Relaxed structures from a DFT study of the O vacancy at the I2 stacking fault on (0001) in ZnO (P63mc)

They can include metastable forms and reference structures, such as a clean host or a free molecule. Learned potentials proposed many of the starting structures, and made any amorphous part.

A guest at one site (O119Zn120), relaxed in r2SCAN:
239
Lattice="9.7068 -5.6042 0 0 11.2085 0 -1.6178 -0.934 26.0828" pbc="T T T"
O 4.854 -2.803 1.973
O 8.088 -2.803 1.969
O 0 -0.001 1.967
O 3.237 0 1.969
O 6.472 0 1.971
O 1.619 2.802 1.969
O 4.854 2.802 1.973
O 8.09 2.801 1.968
O 0 5.604 1.973
O 3.236 5.604 1.971
O 6.471 5.605 1.968
O 1.618 8.405 1.969
Zn 6.473 -3.737 2.606
Zn 1.618 -0.935 2.599
Zn 4.853 -0.934 2.604
Zn 8.089 -0.936 2.604
Zn 0 1.868 2.599
Zn 3.235 1.867 2.606
Zn 6.473 1.868 2.604
Zn 1.619 4.668 2.604
Zn 4.855 4.671 2.604
Zn 8.089 4.67 2.599
Zn 0 7.473 2.606
Zn 3.235 7.472 2.604
O 6.474 -3.738 4.586
O 1.618 -0.935 4.576
O 4.851 -0.933 4.584
O 8.089 -0.938 4.583
O 0 1.867 4.576
O 3.234 1.866 4.586
O 6.475 1.869 4.583
O 1.619 4.666 4.584
O 4.856 4.672 4.583
O 8.09 4.67 4.576
O 0 7.474 4.586
O 3.233 7.473 4.583
Zn 4.853 -2.803 5.21
Zn 8.094 -2.806 5.221
Zn 0 -0.001 5.209
Zn 3.23 -0.003 5.221
Zn 6.472 -0.001 5.212
Zn 1.613 2.798 5.221
Zn 4.854 2.802 5.21
Zn 8.09 2.808 5.221
Zn 0 5.603 5.21
Zn 3.236 5.604 5.213
Zn 6.477 5.601 5.221
Zn 1.618 8.412 5.221
O 4.853 -2.803 7.189
O 8.1 -2.811 7.2
O 0 -0.001 7.181
O 3.223 -0.007 7.2
O 6.471 -0.001 7.192
O 1.607 2.794 7.2
O 4.854 2.802 7.189
O 8.09 2.815 7.201
O 0 5.603 7.189
O 3.236 5.603 7.192
O 6.484 5.598 7.201
O 1.617 8.419 7.2
Zn 6.472 -3.737 7.816
Zn 4.85 -0.933 7.82
Zn 8.09 -0.939 7.82
Zn 3.235 1.867 7.816
Zn 6.474 1.87 7.82
Zn 1.617 4.665 7.82
Zn 4.857 4.671 7.82
Zn 0 7.472 7.816
Zn 3.232 7.474 7.82
Zn 1.598 -0.923 7.857
Zn 0 1.845 7.857
Zn 8.109 4.681 7.857
O 6.464 -3.732 9.791
O 1.571 -0.908 9.839
O 4.843 -0.926 9.799
O 8.087 -0.948 9.799
O 0 1.814 9.839
O 3.243 1.872 9.791
O 6.483 1.873 9.799
O 1.619 4.657 9.799
O 4.864 4.678 9.799
O 8.135 4.697 9.839
O 0 7.463 9.791
O 3.223 7.477 9.799
Zn 4.847 -2.799 10.423
Zn 8.089 -2.817 10.427
Zn 3.223 0.006 10.427
Zn 6.471 0 10.427
Zn 1.617 2.788 10.427
Zn 4.859 2.805 10.423
Zn 8.101 2.809 10.427
Zn 0 5.597 10.423
Zn 3.236 5.604 10.427
Zn 6.484 5.611 10.427
Zn 1.606 8.414 10.427
Zn 0 0 10.664
O 8.109 -2.859 12.409
O 4.852 -2.801 12.404
O 3.176 0.011 12.409
O 6.471 0 12.409
O 1.597 2.745 12.409
O 4.854 2.803 12.404
O 8.128 2.848 12.409
O 0 5.603 12.404
O 3.235 5.605 12.409
O 6.531 5.616 12.409
O 1.578 8.453 12.409
Zn 8.264 -4.771 12.957
Zn 3.232 -1.866 13.031
Zn 6.495 -1.889 13.024
Zn 1.442 0.833 12.957
Zn 4.823 0.924 13.024
Zn 8.095 0.965 13.025
Zn 0 3.732 13.031
Zn 3.212 3.716 13.024
Zn 6.475 3.738 13.031
Zn 4.883 6.528 13.025
Zn 1.612 6.569 13.024
Zn 0 9.543 12.957
O 8.114 -4.684 14.945
O 1.592 0.92 14.945
O 0 9.37 14.945
O 3.241 -1.871 15.01
O 6.482 -1.872 15.005
O 4.844 0.927 15.004
O 8.087 0.947 15.005
O 0 3.743 15.01
O 3.224 3.732 15.004
O 6.466 3.734 15.01
O 4.863 6.532 15.005
O 1.619 6.551 15.005
Zn 6.499 -3.752 15.604
Zn 1.62 -0.935 15.624
Zn 4.863 -0.942 15.636
Zn 8.091 -0.921 15.636
Zn 0 1.871 15.624
Zn 3.208 1.853 15.604
Zn 6.459 1.865 15.636
Zn 1.615 4.683 15.636
Zn 4.844 4.663 15.636
Zn 8.087 4.67 15.624
Zn 0 7.505 15.604
Zn 3.248 7.469 15.636
O 6.481 -3.74 17.589
O 1.617 -0.932 17.6
O 4.856 -0.936 17.612
O 8.09 -0.93 17.613
O 0 1.868 17.599
O 3.227 1.864 17.589
O 6.468 1.868 17.613
O 1.617 4.674 17.612
O 4.851 4.669 17.613
O 8.091 4.672 17.6
O 0 7.484 17.589
O 3.239 7.473 17.613
Zn 8.091 -4.67 18.241
Zn 3.235 -1.867 18.238
Zn 6.474 -1.874 18.235
Zn 1.616 0.934 18.241
Zn 4.846 0.936 18.235
Zn 8.094 0.941 18.235
Zn 0 3.736 18.238
Zn 3.233 3.73 18.235
Zn 6.472 3.738 18.239
Zn 1.613 6.545 18.235
Zn 4.861 6.54 18.235
Zn 0 9.344 18.241
O 8.091 -4.67 20.217
O 3.235 -1.866 20.217
O 6.473 -1.869 20.214
O 1.618 0.935 20.217
O 4.852 0.936 20.214
O 8.091 0.937 20.215
O 0.001 3.736 20.217
O 3.235 3.735 20.214
O 6.473 3.738 20.217
O 1.617 6.541 20.214
O 4.857 6.54 20.215
O 0.001 9.343 20.217
Zn 4.855 -0.933 20.847
Zn 8.089 -0.932 20.846
Zn 6.471 1.868 20.846
Zn 1.619 4.672 20.847
Zn 4.853 4.671 20.846
Zn 3.237 7.473 20.846
Zn 6.473 -3.735 20.852
Zn 1.619 -0.933 20.853
Zn 0.001 1.87 20.853
Zn 3.236 1.869 20.852
Zn 8.09 4.671 20.852
Zn 0.001 7.474 20.852
O 6.472 -3.735 22.83
O 1.619 -0.933 22.83
O 4.855 -0.934 22.826
O 8.09 -0.933 22.826
O 0.001 1.869 22.83
O 3.236 1.869 22.83
O 6.471 1.868 22.826
O 1.619 4.671 22.826
O 4.853 4.671 22.826
O 8.09 4.671 22.83
O 0.001 7.473 22.83
O 3.236 7.473 22.826
Zn 8.09 -4.669 23.463
Zn 3.238 -1.868 23.461
Zn 6.472 -1.866 23.462
Zn 1.619 0.935 23.464
Zn 4.854 0.934 23.462
Zn 8.089 0.934 23.461
Zn 0.001 3.738 23.461
Zn 3.236 3.737 23.462
Zn 6.471 3.736 23.46
Zn 1.62 6.539 23.462
Zn 4.853 6.539 23.461
Zn 0.001 9.341 23.463
O 8.09 -4.669 25.441
O 3.237 -1.869 25.441
O 6.472 -1.867 25.441
O 1.619 0.935 25.442
O 4.854 0.934 25.441
O 8.09 0.933 25.439
O 0.001 3.737 25.441
O 3.236 3.736 25.441
O 6.471 3.736 25.439
O 1.619 6.538 25.441
O 4.853 6.539 25.439
O 0.001 9.34 25.441
Zn 3.237 -3.736 26.076
Zn 6.471 -3.736 26.073
Zn -1.618 -0.934 26.071
Zn 1.619 -0.934 26.073
Zn 4.854 -0.934 26.075
Zn 0.001 1.869 26.073
Zn 3.237 1.868 26.076
Zn 6.472 1.868 26.073
Zn -1.617 4.671 26.076
Zn 1.619 4.67 26.075
Zn 4.854 4.671 26.073
Zn 0.001 7.471 26.073

A guest at one site (O119Zn120), relaxed in r2SCAN:
239
Lattice="9.7068 -5.6042 0 0 11.2085 0 -1.6178 -0.934 26.0828" pbc="T T T"
O 4.853 -2.803 1.963
O 8.088 -2.802 1.963
O 0 -0.001 1.963
O 3.235 -0.001 1.964
O 6.472 0 1.965
O 1.617 2.802 1.964
O 4.854 2.802 1.966
O 8.089 2.802 1.963
O -0.001 5.604 1.963
O 3.236 5.604 1.965
O 6.471 5.604 1.963
O 1.618 8.405 1.963
Zn 6.471 -3.737 2.598
Zn 1.617 -0.935 2.596
Zn 4.853 -0.935 2.596
Zn 8.089 -0.935 2.599
Zn -0.001 1.867 2.596
Zn 3.235 1.867 2.597
Zn 6.472 1.868 2.599
Zn 1.617 4.67 2.596
Zn 4.854 4.67 2.599
Zn 8.089 4.67 2.597
Zn 0 7.472 2.598
Zn 3.235 7.472 2.599
O 6.471 -3.736 4.577
O 1.618 -0.934 4.575
O 4.852 -0.934 4.575
O 8.089 -0.934 4.578
O 0 1.868 4.575
O 3.235 1.868 4.575
O 6.472 1.868 4.578
O 1.618 4.669 4.575
O 4.854 4.67 4.578
O 8.09 4.67 4.575
O 0 7.471 4.578
O 3.236 7.471 4.578
Zn 4.853 -2.8 5.21
Zn 8.09 -2.803 5.21
Zn 0.001 0 5.21
Zn 3.235 0 5.21
Zn 6.469 -0.001 5.21
Zn 1.618 2.801 5.21
Zn 4.852 2.801 5.209
Zn 8.09 2.804 5.21
Zn 0.002 5.603 5.21
Zn 3.234 5.602 5.21
Zn 6.473 5.604 5.21
Zn 1.618 8.407 5.21
O 4.852 -2.797 7.19
O 8.091 -2.804 7.188
O 0.003 0.001 7.188
O 3.234 0.001 7.188
O 6.466 -0.001 7.19
O 1.618 2.799 7.188
O 4.852 2.801 7.188
O 8.091 2.807 7.19
O 0.004 5.6 7.19
O 3.233 5.6 7.19
O 6.477 5.603 7.19
O 1.618 8.409 7.188
Zn 6.47 -3.735 7.816
Zn 1.618 -0.932 7.827
Zn 4.847 -0.93 7.832
Zn 8.087 -0.934 7.815
Zn 0.002 1.867 7.827
Zn 3.234 1.867 7.827
Zn 6.473 1.87 7.815
Zn 1.618 4.662 7.832
Zn 4.856 4.671 7.815
Zn 8.096 4.674 7.832
Zn 0.001 7.47 7.816
Zn 3.235 7.47 7.815
O 6.465 -3.73 9.794
O 1.619 -0.934 9.805
O 4.835 -0.923 9.813
O 8.082 -0.93 9.793
O 0.001 1.869 9.805
O 3.237 1.869 9.805
O 6.479 1.874 9.793
O 1.619 4.649 9.813
O 4.862 4.674 9.793
O 8.109 4.681 9.813
O 0.002 7.464 9.794
O 3.235 7.464 9.793
Zn 4.846 -2.799 10.427
Zn 8.085 -2.799 10.422
Zn 6.466 0.006 10.427
Zn 4.859 2.805 10.421
Zn 8.098 2.805 10.427
Zn -0.001 5.596 10.427
Zn 3.238 5.596 10.427
Zn 6.479 5.611 10.427
Zn 1.619 8.402 10.422
Zn 0.02 0.012 10.469
Zn 3.217 0.012 10.469
Zn 1.619 2.78 10.469
O 4.84 -2.797 12.412
O 8.082 -2.797 12.402
O 6.461 0.011 12.411
O 4.863 2.808 12.402
O 8.105 2.807 12.412
O -0.002 5.59 12.412
O 3.24 5.59 12.412
O 6.483 5.615 12.412
O 1.619 8.398 12.402
O 0.047 0.027 12.456
O 3.191 0.028 12.456
O 1.619 2.75 12.456
Zn 8.103 -4.661 13.043
Zn 3.223 -1.86 13.043
Zn 6.464 -1.863 13.032
Zn 4.841 0.943 13.042
Zn 8.09 0.935 13.042
Zn 0.001 3.721 13.042
Zn 3.237 3.722 13.042
Zn 6.48 3.742 13.032
Zn 1.619 6.53 13.032
Zn 4.854 6.539 13.042
Zn 0.015 9.349 13.043
Zn 1.619 0.935 13.284
O 8.151 -4.656 15.025
O 6.47 -1.866 15.013
O 3.194 -1.821 15.025
O 4.794 0.949 15.025
O 8.09 0.935 15.025
O 0.02 3.678 15.025
O 3.218 3.678 15.025
O 6.475 3.739 15.013
O 1.619 6.536 15.013
O 4.854 6.539 15.025
O 0.043 9.387 15.025
Zn 6.502 -3.742 15.636
Zn 8.111 -0.955 15.636
Zn 4.85 -0.931 15.639
Zn 1.619 -0.725 15.574
Zn 0.18 1.766 15.574
Zn 3.059 1.767 15.575
Zn 6.443 1.862 15.636
Zn 4.834 4.649 15.636
Zn 1.619 4.666 15.639
Zn 8.095 4.674 15.639
Zn 0.01 7.502 15.636
Zn 3.228 7.503 15.636
O 6.478 -3.736 17.611
O 1.619 -0.905 17.557
O 4.855 -0.933 17.612
O 8.094 -0.937 17.611
O 0.025 1.855 17.557
O 3.213 1.855 17.558
O 6.467 1.868 17.611
O 1.619 4.671 17.612
O 4.851 4.667 17.611
O 8.09 4.671 17.612
O 0.003 7.478 17.611
O 3.235 7.478 17.611
Zn 8.107 -4.662 18.218
Zn 3.222 -1.856 18.219
Zn 6.472 -1.867 18.241
Zn 4.838 0.942 18.219
Zn 8.09 0.935 18.233
Zn 0.003 3.719 18.219
Zn 3.235 3.719 18.219
Zn 6.473 3.738 18.241
Zn 1.619 6.538 18.241
Zn 4.855 6.539 18.233
Zn 0.016 9.352 18.218
Zn 1.619 0.935 18.269
O 8.097 -4.666 20.201
O 3.231 -1.863 20.201
O 6.472 -1.867 20.218
O 1.619 0.935 20.229
O 4.848 0.938 20.201
O 8.09 0.935 20.213
O 0.002 3.729 20.201
O 3.236 3.73 20.201
O 6.473 3.737 20.218
O 1.619 6.538 20.218
O 4.854 6.539 20.213
O 0.007 9.345 20.201
Zn 6.475 -3.739 20.84
Zn 4.85 -0.931 20.837
Zn 8.094 -0.935 20.84
Zn 6.469 1.866 20.84
Zn 1.619 4.666 20.837
Zn 4.85 4.67 20.84
Zn 8.094 4.673 20.836
Zn 0 7.478 20.84
Zn 3.238 7.478 20.84
Zn 1.619 -0.938 20.855
Zn -0.003 1.871 20.855
Zn 3.241 1.871 20.856
O 6.473 -3.737 22.82
O 1.618 -0.934 22.83
O 4.853 -0.933 22.817
O 8.091 -0.934 22.82
O 0 1.869 22.83
O 3.237 1.869 22.83
O 6.47 1.867 22.82
O 1.618 4.669 22.817
O 4.852 4.67 22.82
O 8.091 4.671 22.817
O 0 7.474 22.82
O 3.237 7.474 22.82
Zn 6.472 -1.868 23.45
Zn 6.472 3.736 23.45
Zn 1.618 6.538 23.45
Zn 8.088 -4.672 23.458
Zn 3.239 -1.869 23.458
Zn 1.618 0.934 23.461
Zn 4.856 0.932 23.458
Zn 8.089 0.934 23.452
Zn 0.001 3.739 23.458
Zn 3.235 3.739 23.458
Zn 4.854 6.538 23.452
Zn -0.002 9.34 23.458
O 8.088 -4.671 25.436
O 3.237 -1.869 25.436
O 6.471 -1.868 25.43
O 1.618 0.934 25.439
O 4.854 0.933 25.436
O 8.089 0.934 25.432
O 0 3.737 25.436
O 3.236 3.737 25.436
O 6.471 3.736 25.43
O 1.618 6.538 25.43
O 4.854 6.538 25.432
O -0.001 9.34 25.436
Zn 6.47 -3.735 26.067
Zn 1.618 -0.935 26.068
Zn 4.855 -0.935 26.069
Zn 8.088 -0.934 26.067
Zn -0.001 1.868 26.068
Zn 3.237 1.868 26.07
Zn 6.472 1.869 26.067
Zn 1.618 4.671 26.069
Zn 4.855 4.67 26.067
Zn 8.088 4.669 26.068
Zn 0 7.47 26.067
Zn 3.235 7.471 26.067

A guest at one site (O119Zn120), relaxed in r2SCAN:
239
Lattice="9.7068 -5.6042 0 0 11.2085 0 -1.6178 -0.934 26.0828" pbc="T T T"
Zn 0.002 0 -0.001
Zn 6.471 0 -0.001
Zn 3.236 5.603 -0.001
O 4.854 -2.799 1.977
O 8.092 -2.805 1.977
O 0.003 0.001 1.979
O 3.236 -0.001 1.969
O 6.469 0.001 1.979
O 1.618 2.802 1.969
O 4.854 2.802 1.969
O 8.087 2.8 1.977
O 0.004 5.602 1.977
O 3.236 5.601 1.979
O 6.469 5.602 1.977
O 1.618 8.409 1.977
Zn 6.472 -3.737 2.605
Zn 1.623 -0.931 2.614
Zn 4.849 -0.931 2.614
Zn 8.09 -0.935 2.604
Zn 0.006 1.87 2.614
Zn 3.236 1.868 2.601
Zn 6.466 1.87 2.614
Zn 1.619 4.664 2.614
Zn 4.853 4.664 2.614
Zn 8.09 4.67 2.604
Zn 0.001 7.472 2.605
Zn 3.236 7.472 2.604
O 6.472 -3.737 4.585
O 1.63 -0.927 4.594
O 4.843 -0.927 4.594
O 8.089 -0.934 4.583
O 0.013 1.874 4.594
O 3.236 1.868 4.573
O 6.46 1.874 4.594
O 1.619 4.656 4.594
O 4.853 4.656 4.594
O 8.09 4.67 4.583
O 0.001 7.472 4.585
O 3.236 7.471 4.583
Zn 4.853 -2.799 5.212
Zn 8.093 -2.804 5.212
Zn 0.002 0 5.211
Zn 3.236 0.023 5.249
Zn 6.471 0 5.21
Zn 1.639 2.79 5.249
Zn 4.834 2.79 5.249
Zn 8.086 2.801 5.212
Zn 0.003 5.601 5.212
Zn 3.236 5.602 5.211
Zn 6.469 5.601 5.212
Zn 1.619 8.409 5.212
O 4.855 -2.792 7.192
O 8.099 -2.809 7.192
O -0.004 -0.003 7.188
O 6.476 -0.003 7.188
O 3.236 0.053 7.231
O 1.665 2.774 7.231
O 4.807 2.774 7.231
O 8.081 2.795 7.192
O 0.01 5.599 7.192
O 3.236 5.609 7.188
O 6.462 5.599 7.192
O 1.617 8.417 7.192
Zn 6.472 -3.737 7.819
Zn 1.621 -0.923 7.818
Zn 4.851 -0.923 7.818
Zn 8.093 -0.937 7.816
Zn 0.012 1.864 7.818
Zn 6.46 1.864 7.818
Zn 1.627 4.661 7.818
Zn 4.845 4.661 7.818
Zn 8.086 4.667 7.816
Zn 0.001 7.472 7.819
Zn 3.236 7.476 7.816
Zn 3.236 1.867 8.06
O 6.472 -3.737 9.796
O 1.657 -0.887 9.795
O 4.815 -0.887 9.795
O 8.09 -0.935 9.791
O 0.062 1.877 9.795
O 6.411 1.877 9.795
O 1.641 4.612 9.795
O 4.831 4.612 9.795
O 8.089 4.669 9.791
O 0 7.472 9.796
O 3.236 7.473 9.791
Zn 3.236 0.205 10.339
Zn 1.797 2.698 10.339
Zn 4.675 2.698 10.338
Zn 4.849 -2.77 10.41
Zn 8.121 -2.815 10.41
Zn 0.002 0 10.419
Zn 6.47 0 10.419
Zn 8.058 2.789 10.41
Zn 0.026 5.582 10.41
Zn 3.236 5.602 10.419
Zn 6.446 5.582 10.41
Zn 1.623 8.439 10.41
O 3.236 0.029 12.328
O 1.644 2.786 12.328
O 4.828 2.786 12.328
O 4.856 -2.79 12.39
O 8.1 -2.811 12.39
O -0.007 -0.005 12.397
O 6.479 -0.005 12.397
O 8.079 2.793 12.39
O 0.013 5.599 12.39
O 3.236 5.612 12.397
O 6.459 5.599 12.39
O 1.616 8.418 12.39
Zn 8.078 -4.68 13.025
Zn 6.484 -1.874 13.025
Zn 3.236 -1.835 12.99
Zn 1.616 0.932 13.008
Zn 4.856 0.932 13.008
Zn 8.1 0.924 13.024
Zn 0.029 3.718 12.99
Zn 3.236 3.738 13.008
Zn 6.442 3.718 12.989
Zn 1.62 6.551 13.024
Zn 4.852 6.551 13.024
Zn -0.013 9.334 13.024
O 8.085 -4.675 15.007
O 3.236 -1.856 14.98
O 6.477 -1.87 15.007
O 1.62 0.934 14.989
O 4.852 0.934 14.989
O 8.093 0.929 15.006
O 0.012 3.728 14.98
O 3.236 3.733 14.989
O 6.46 3.728 14.98
O 1.619 6.542 15.007
O 4.852 6.542 15.006
O -0.005 9.338 15.007
Zn 6.471 -3.737 15.64
Zn 1.616 -0.934 15.628
Zn 4.856 -0.934 15.628
Zn 8.103 -0.943 15.628
Zn 0 1.865 15.628
Zn 3.236 1.867 15.628
Zn 6.472 1.865 15.628
Zn 1.62 4.671 15.628
Zn 4.852 4.671 15.628
Zn 8.076 4.661 15.628
Zn 0 7.471 15.64
Zn 3.236 7.487 15.628
O 6.471 -3.737 17.617
O 1.618 -0.934 17.607
O 4.854 -0.934 17.607
O 8.093 -0.937 17.608
O 0.001 1.866 17.607
O 3.236 1.867 17.606
O 6.471 1.866 17.607
O 1.619 4.669 17.607
O 4.853 4.669 17.607
O 8.085 4.667 17.608
O 0 7.471 17.617
O 3.236 7.476 17.608
Zn 8.09 -4.673 18.242
Zn 3.236 -1.866 18.244
Zn 6.473 -1.867 18.242
Zn 1.618 0.933 18.242
Zn 4.853 0.933 18.242
Zn 8.088 0.931 18.242
Zn 0.003 3.734 18.244
Zn 3.236 3.735 18.242
Zn 6.469 3.734 18.244
Zn 1.62 6.537 18.242
Zn 4.851 6.537 18.242
Zn -0.001 9.341 18.242
O 8.09 -4.671 20.221
O 3.236 -1.868 20.222
O 6.472 -1.868 20.221
O 1.619 0.934 20.22
O 4.854 0.934 20.221
O 8.089 0.933 20.221
O 0.001 3.735 20.222
O 3.236 3.736 20.221
O 6.47 3.735 20.222
O 1.619 6.538 20.221
O 4.853 6.537 20.221
O 0 9.34 20.221
Zn 6.471 -3.737 20.853
Zn 1.618 -0.935 20.854
Zn 4.855 -0.934 20.855
Zn 8.09 -0.935 20.856
Zn 0 1.867 20.854
Zn 3.236 1.868 20.854
Zn 6.472 1.867 20.856
Zn 1.619 4.67 20.855
Zn 4.854 4.67 20.856
Zn 8.089 4.669 20.855
Zn 0 7.471 20.853
Zn 3.236 7.472 20.856
O 6.471 -3.736 22.833
O 1.618 -0.935 22.833
O 4.854 -0.935 22.833
O 8.089 -0.935 22.835
O 0 1.868 22.833
O 3.237 1.868 22.833
O 6.472 1.868 22.835
O 1.618 4.67 22.833
O 4.854 4.67 22.835
O 8.089 4.669 22.833
O 0.001 7.471 22.833
O 3.236 7.471 22.835
Zn 8.089 -4.671 23.465
Zn 3.237 -1.868 23.466
Zn 6.471 -1.869 23.469
Zn 1.618 0.934 23.464
Zn 4.854 0.933 23.466
Zn 8.09 0.934 23.468
Zn 0.001 3.736 23.466
Zn 3.236 3.736 23.466
Zn 6.472 3.736 23.469
Zn 1.618 6.538 23.469
Zn 4.854 6.538 23.468
Zn 0 9.339 23.465
O 8.089 -4.672 25.444
O 3.237 -1.868 25.445
O 6.472 -1.868 25.449
O 1.618 0.934 25.443
O 4.854 0.933 25.445
O 8.09 0.934 25.448
O 0.001 3.737 25.445
O 3.236 3.737 25.445
O 6.472 3.736 25.449
O 1.618 6.538 25.449
O 4.854 6.538 25.448
O -0.001 9.34 25.444
Zn 3.236 -3.735 26.08
Zn 6.473 -3.738 26.08
Zn 1.618 -0.935 26.075
Zn 0 1.868 26.075
Zn 3.236 1.868 26.075
Zn 6.471 1.867 26.08
Zn -1.616 4.669 26.08
Zn 4.853 4.669 26.08
Zn 0 7.473 26.08

A guest at one site (O119Zn120), relaxed in r2SCAN:
239
Lattice="9.7068 -5.6042 0 0 11.2085 0 -1.6178 -0.934 26.0828" pbc="T T T"
O 4.853 -2.802 1.955
O 8.089 -2.802 1.956
O 0 0 1.954
O 3.236 -0.001 1.96
O 6.471 -0.001 1.96
O 1.617 2.802 1.96
O 4.853 2.802 1.963
O 8.09 2.802 1.961
O 0 5.604 1.955
O 3.235 5.604 1.96
O 6.472 5.604 1.961
O 1.618 8.406 1.956
Zn 6.471 -3.735 2.591
Zn 1.617 -0.935 2.59
Zn 4.853 -0.936 2.593
Zn 8.09 -0.934 2.59
Zn -0.001 1.867 2.59
Zn 3.235 1.867 2.593
Zn 6.472 1.868 2.593
Zn 1.616 4.671 2.593
Zn 4.853 4.671 2.593
Zn 8.09 4.671 2.593
Zn 0.001 7.471 2.591
Zn 3.236 7.473 2.59
O 6.471 -3.736 4.571
O 1.618 -0.934 4.57
O 4.853 -0.934 4.571
O 8.089 -0.934 4.57
O 0 1.868 4.57
O 3.236 1.868 4.572
O 6.472 1.868 4.572
O 1.617 4.67 4.571
O 4.854 4.67 4.572
O 8.09 4.671 4.571
O 0.001 7.472 4.571
O 3.236 7.472 4.57
Zn 4.853 -2.802 5.205
Zn 8.09 -2.802 5.204
Zn 0.001 0.001 5.204
Zn 3.236 0 5.205
Zn 6.471 0 5.204
Zn 1.618 2.802 5.205
Zn 4.853 2.802 5.205
Zn 8.089 2.803 5.204
Zn 0 5.604 5.205
Zn 3.236 5.604 5.204
Zn 6.472 5.604 5.204
Zn 1.619 8.407 5.204
O 4.852 -2.802 7.184
O 8.09 -2.801 7.183
O 0.002 0.001 7.183
O 3.236 0 7.184
O 6.47 0.001 7.182
O 1.618 2.802 7.184
O 4.853 2.802 7.184
O 8.088 2.804 7.183
O 0 5.603 7.184
O 3.236 5.603 7.182
O 6.472 5.603 7.183
O 1.62 8.407 7.183
Zn 6.472 -3.736 7.812
Zn 1.619 -0.933 7.818
Zn 4.853 -0.933 7.818
Zn 8.086 -0.932 7.818
Zn 0.001 1.868 7.818
Zn 3.236 1.868 7.818
Zn 6.471 1.868 7.818
Zn 1.618 4.67 7.818
Zn 4.853 4.67 7.818
Zn 8.092 4.672 7.817
Zn 0 7.473 7.812
Zn 3.236 7.469 7.818
O 6.472 -3.736 9.79
O 1.62 -0.934 9.797
O 4.852 -0.934 9.797
O 8.081 -0.929 9.797
O 0.001 1.87 9.797
O 3.236 1.868 9.797
O 6.471 1.87 9.797
O 1.617 4.669 9.797
O 4.855 4.669 9.797
O 8.098 4.675 9.797
O 0 7.473 9.79
O 3.236 7.463 9.797
Zn 4.853 -2.805 10.423
Zn 8.087 -2.8 10.424
Zn 0.008 0.005 10.44
Zn 3.236 0.002 10.435
Zn 6.464 0.005 10.44
Zn 1.619 2.802 10.435
Zn 4.853 2.802 10.435
Zn 8.092 2.805 10.423
Zn -0.003 5.605 10.423
Zn 3.236 5.596 10.44
Zn 6.475 5.605 10.423
Zn 1.619 8.404 10.424
O 4.852 -2.81 12.407
O 8.083 -2.797 12.407
O 0.019 0.011 12.427
O 3.236 -0.001 12.418
O 6.453 0.011 12.427
O 1.617 2.803 12.418
O 4.854 2.803 12.417
O 8.096 2.808 12.407
O -0.008 5.607 12.407
O 3.236 5.583 12.427
O 6.479 5.607 12.407
O 1.619 8.398 12.407
Zn 8.096 -4.665 13.041
Zn 3.236 -1.873 13.038
Zn 6.463 -1.865 13.041
Zn 8.083 0.94 13.041
Zn -0.004 3.739 13.038
Zn 6.475 3.739 13.038
Zn 1.617 6.53 13.041
Zn 4.855 6.53 13.041
Zn 0.008 9.344 13.041
Zn 1.638 0.946 13.082
Zn 4.833 0.946 13.082
Zn 3.236 3.713 13.082
O 8.098 -4.662 15.026
O 3.236 -1.873 15.02
O 6.46 -1.864 15.026
O 8.08 0.942 15.026
O -0.004 3.738 15.02
O 6.475 3.738 15.02
O 1.615 6.526 15.026
O 4.856 6.526 15.026
O 0.012 9.344 15.026
O 1.665 0.961 15.068
O 4.807 0.961 15.068
O 3.236 3.682 15.068
Zn 8.084 -0.931 15.646
Zn 8.094 4.673 15.646
Zn 3.236 7.467 15.646
Zn 6.471 -3.736 15.655
Zn 1.627 -0.925 15.655
Zn 4.844 -0.925 15.655
Zn 0.012 1.871 15.655
Zn 6.459 1.871 15.655
Zn 1.621 4.658 15.655
Zn 4.85 4.658 15.655
Zn 0 7.472 15.655
Zn 3.236 1.868 15.902
O 6.471 -3.736 17.633
O 1.639 -0.875 17.632
O 4.832 -0.875 17.632
O 8.089 -0.935 17.621
O 0.062 1.856 17.632
O 6.409 1.856 17.632
O 1.658 4.622 17.632
O 4.813 4.622 17.632
O 8.088 4.67 17.621
O 0 7.472 17.633
O 3.235 7.473 17.621
Zn 8.12 -4.662 18.243
Zn 3.236 -1.866 18.247
Zn 6.448 -1.846 18.243
Zn 8.058 0.942 18.243
Zn 1.799 1.038 18.178
Zn 4.672 1.039 18.178
Zn 3.236 3.526 18.177
Zn 0.002 3.735 18.247
Zn 6.469 3.735 18.247
Zn 1.626 6.507 18.243
Zn 4.845 6.507 18.243
Zn 0.023 9.362 18.243
O 8.094 -4.669 20.218
O 3.235 -1.87 20.221
O 6.467 -1.864 20.218
O 1.642 0.948 20.163
O 4.829 0.948 20.163
O 8.083 0.935 20.218
O -0.001 3.736 20.221
O 3.235 3.708 20.163
O 6.472 3.736 20.221
O 1.619 6.532 20.218
O 4.852 6.532 20.218
O 0.004 9.344 20.218
Zn 6.471 -3.737 20.84
Zn 1.62 -0.915 20.825
Zn 4.851 -0.915 20.825
Zn 8.089 -0.934 20.848
Zn 0.018 1.86 20.825
Zn 6.453 1.86 20.825
Zn 1.633 4.658 20.825
Zn 4.838 4.658 20.825
Zn 8.089 4.67 20.848
Zn 0 7.472 20.84
Zn 3.235 7.472 20.848
Zn 3.235 1.868 20.874
O 6.471 -3.737 22.82
O 1.618 -0.927 22.808
O 4.852 -0.927 22.808
O 8.089 -0.935 22.825
O 0.007 1.865 22.808
O 3.235 1.868 22.835
O 6.464 1.865 22.808
O 1.624 4.665 22.808
O 4.847 4.665 22.808
O 8.088 4.67 22.825
O 0 7.472 22.82
O 3.235 7.472 22.825
Zn 8.092 -4.667 23.447
Zn 3.235 -1.864 23.443
Zn 6.466 -1.867 23.447
Zn 8.085 0.937 23.447
Zn 0.004 3.734 23.443
Zn 6.467 3.733 23.443
Zn 1.616 6.533 23.447
Zn 4.854 6.533 23.447
Zn 0.004 9.341 23.447
Zn 1.614 0.931 23.462
Zn 4.857 0.931 23.462
Zn 3.235 3.74 23.462
O 8.09 -4.669 25.427
O 3.235 -1.867 25.424
O 6.469 -1.868 25.427
O 1.617 0.934 25.437
O 4.854 0.934 25.437
O 8.087 0.935 25.427
O 0.001 3.735 25.424
O 3.236 3.736 25.437
O 6.47 3.735 25.424
O 1.617 6.536 25.427
O 4.854 6.536 25.427
O 0.002 9.341 25.427
Zn 6.471 -3.736 26.059
Zn 1.618 -0.937 26.065
Zn 4.852 -0.937 26.065
Zn 8.089 -0.934 26.057
Zn -0.002 1.87 26.065
Zn 3.235 1.868 26.068
Zn 6.473 1.87 26.065
Zn 1.615 4.67 26.065
Zn 4.856 4.67 26.065
Zn 8.089 4.67 26.056
Zn 0 7.472 26.059
Zn 3.236 7.472 26.057
